Relaxed crystal structures

BaPr2Se3 (P-3m1), relaxed in r2SCAN+rVV10:
{"group": "P-3m1", "cell": {"a": 4.361, "c": 10.768}, "sites": [["Ba", "1a", 0, 0, 0], ["Pr", "2d", "1/3", "2/3", 0.3496], ["Se", "1b", 0, 0, 0.5], ["Se", "2d", "1/3", "2/3", 0.8124]]}

Sc2ZrSe3 (P-3m1), relaxed in r2SCAN+rVV10:
{"group": "P-3m1", "cell": {"a": 3.837, "c": 9.509}, "sites": [["Zr", "1a", 0, 0, 0], ["Sc", "2d", "1/3", "2/3", 0.3297], ["Se", "1b", 0, 0, 0.5], ["Se", "2d", "1/3", "2/3", 0.8294]]}

ZrNb5 (P-3m1), relaxed in r2SCAN+rVV10:
{"group": "P-3m1", "cell": {"a": 4.667, "c": 5.931}, "sites": [["Zr", "1a", 0, 0, 0], ["Nb", "2d", "1/3", "2/3", 0.3278], ["Nb", "1b", 0, 0, 0.5], ["Nb", "2d", "1/3", "2/3", 0.8143]]}

TiNb5 (P-3m1), relaxed in r2SCAN+rVV10:
{"group": "P-3m1", "cell": {"a": 4.626, "c": 5.751}, "sites": [["Ti", "1a", 0, 0, 0], ["Nb", "2d", "1/3", "2/3", 0.3215], ["Nb", "1b", 0, 0, 0.5], ["Nb", "2d", "1/3", "2/3", 0.8258]]}

HfNb5 (P-3m1), relaxed in r2SCAN+rVV10:
{"group": "P-3m1", "cell": {"a": 4.678, "c": 5.861}, "sites": [["Hf", "1a", 0, 0, 0], ["Nb", "2d", "1/3", "2/3", 0.3229], ["Nb", "1b", 0, 0, 0.5], ["Nb", "2d", "1/3", "2/3", 0.8144]]}

MoTc (P-3m1), relaxed in r2SCAN+rVV10:
{"group": "P-3m1", "cell": {"a": 4.394, "c": 5.348}, "sites": [["Mo", "1a", 0, 0, 0], ["Tc", "2d", "1/3", "2/3", 0.3306], ["Tc", "1b", 0, 0, 0.5], ["Mo", "2d", "1/3", "2/3", 0.8278]]}

Tc (Im-3m), no spin, relaxed in r2SCAN+rVV10:
{"group": "Im-3m", "cell": {"a": 3.058}, "sites": [["Tc", "2a", 0, 0, 0]]}

Mo2Tc (P-3m1), relaxed in r2SCAN+rVV10:
{"group": "P-3m1", "cell": {"a": 4.405, "c": 5.397}, "sites": [["Mo", "1a", 0, 0, 0], ["Tc", "2d", "1/3", "2/3", 0.3366], ["Mo", "1b", 0, 0, 0.5], ["Mo", "2d", "1/3", "2/3", 0.8344]]}

Mo5Ru (P-3m1), relaxed in r2SCAN+rVV10:
{"group": "P-3m1", "cell": {"a": 4.407, "c": 5.427}, "sites": [["Ru", "1a", 0, 0, 0], ["Mo", "2d", "1/3", "2/3", 0.3293], ["Mo", "1b", 0, 0, 0.5], ["Mo", "2d", "1/3", "2/3", 0.8272]]}

Ru (Im-3m), no spin, relaxed in r2SCAN+rVV10:
{"group": "Im-3m", "cell": {"a": 3.024}, "sites": [["Ru", "2a", 0, 0, 0]]}

NbMo2Tc3 (P-3m1), relaxed in r2SCAN+rVV10:
{"group": "P-3m1", "cell": {"a": 4.416, "c": 5.412}, "sites": [["Tc", "1a", 0, 0, 0], ["Tc", "2d", "1/3", "2/3", 0.3329], ["Nb", "1b", 0, 0, 0.5], ["Mo", "2d", "1/3", "2/3", 0.8374]]}

Mo2Tc (P42/mmc), relaxed in r2SCAN+rVV10:
{"group": "P4_2/mmc", "cell": {"a": 4.956, "c": 14.899}, "sites": [["Tc", "2c", 0, 0.5, 0], ["Tc", "4i", 0, 0.5, 0.3335], ["Tc", "2e", 0, 0, 0.25], ["Mo", "4g", 0, 0, 0.084], ["Mo", "4k", 0.251, 0.5, 0.5], ["Mo", "8p", 0.5, 0.2507, 0.3334]]}

Mo2Tc (I4/mmm), relaxed in r2SCAN+rVV10:
{"group": "I4/mmm", "cell": {"a": 3.12, "c": 9.332}, "sites": [["Tc", "2a", 0, 0, 0], ["Mo", "4e", 0, 0, 0.3318]]}
